Relaxed structures: I4/mcm Mo2B(101) on I4/mcm Ta2B(101)

1 cell of Mo2B(101) on 1 of Ta2B(101), with [1-1-1] along [1-1-1]; the film is strained by +4.2% and +3.4% in the plane and −2.4% along its normal. The learned potential PET-MAD placed the film on the substrate, for up to three pairs of terminations. DFT then relaxed up to 6 Å on each side of the interface, with the rest of the substrate held and the rest of the film rigid, and the same atoms of each slab alone.

The interface (14 B, 14 Mo and 14 Ta atoms), relaxed in r2SCAN+rVV10:
42
Lattice="4.748 0 0 1.2442 4.5821 0 0 0 38.4" pbc="T T F"
Ta 2.13 3.994 7.313
B 1.952 1.553 7.763
Ta 4.451 2.132 7.806
Ta 3.271 0.014 9.062
B 0.963 0.765 9.259
Ta 2.046 2.87 9.729
Ta 4.385 2.101 10.914
B 5.494 4.219 11.358
Ta 1.938 0.305 11.535
Ta 1.981 2.726 12.789
B 4.355 3.33 13.098
Ta 4.316 0.881 13.408
Ta 1.899 0.213 14.633
B 3.031 2.31 15.08
Ta 5.455 2.992 15.259
Ta 4.293 0.816 16.531
B 1.979 1.5 16.673
Ta 3.077 3.611 17.14
Ta 5.418 2.84 18.348
B 0.497 0.37 18.825
Ta 2.93 1.084 18.953
Mo 3.022 3.523 20.216
B 5.447 4.152 20.35
Mo 0.53 1.675 20.797
Mo 2.904 0.925 21.928
B 3.971 3.043 22.345
Mo 1.658 3.695 22.505
Mo 0.468 1.577 23.709
B 2.892 2.225 23.906
Mo 3.998 4.332 24.281
Mo 1.614 3.635 25.456
B 1.548 1.194 25.747
Mo 3.923 1.774 26.033
Mo 3.934 4.228 27.209
B 0.397 0.294 27.417
Mo 1.497 2.418 27.818
Mo 3.847 1.636 28.927
B 4.922 3.744 29.335
Mo 2.626 4.479 29.573
Mo 1.468 2.328 30.643
B 3.969 2.987 30.825
Mo 3.659 0.589 31.105

The slab of I4/mcm Ta2B(101) alone (7 B and 14 Ta atoms), relaxed in r2SCAN+rVV10:
21
Lattice="4.748 0 0 1.2442 4.5821 0 0 0 25.6" pbc="T T F"
Ta 2.13 3.994 7.013
B 1.952 1.553 7.463
Ta 4.451 2.132 7.505
Ta 3.271 0.014 8.762
B 0.963 0.765 8.959
Ta 2.046 2.87 9.428
Ta 4.385 2.101 10.614
B 5.494 4.219 11.058
Ta 1.938 0.305 11.235
Ta 1.981 2.726 12.489
B 4.355 3.33 12.798
Ta 4.316 0.881 13.107
Ta 1.907 0.274 14.354
B 3.149 2.432 14.59
Ta 5.509 2.983 14.985
Ta 4.178 0.851 16.176
B 1.738 1.35 16.624
Ta 3.091 3.518 16.843
B 0.756 0.612 18.111
Ta 5.464 2.922 18.052
Ta 3.044 1.099 18.593

The strained slab of I4/mcm Mo2B(101) alone (7 B and 14 Mo atoms), relaxed in r2SCAN+rVV10:
21
Lattice="4.748 0 0 1.2442 4.5821 0 0 0 24" pbc="T T F"
Mo 2.817 3.48 6.657
B 5.168 3.896 6.908
Mo 0.466 1.583 7.114
Mo 2.852 1.029 8.149
B 4.203 3.204 8.429
Mo 1.77 3.69 8.812
Mo 5.161 1.605 9.93
B 2.761 2.1 10.3
Mo 3.999 4.292 10.533
Mo 1.628 3.651 11.712
B 1.561 1.211 12.003
Mo 3.937 1.791 12.289
Mo 3.948 4.245 13.466
B 0.41 0.311 13.673
Mo 1.51 2.435 14.074
Mo 3.861 1.653 15.183
B 4.935 3.761 15.591
Mo 2.64 4.496 15.829
Mo 1.482 2.345 16.899
B 3.983 3.004 17.081
Mo 3.672 0.606 17.361
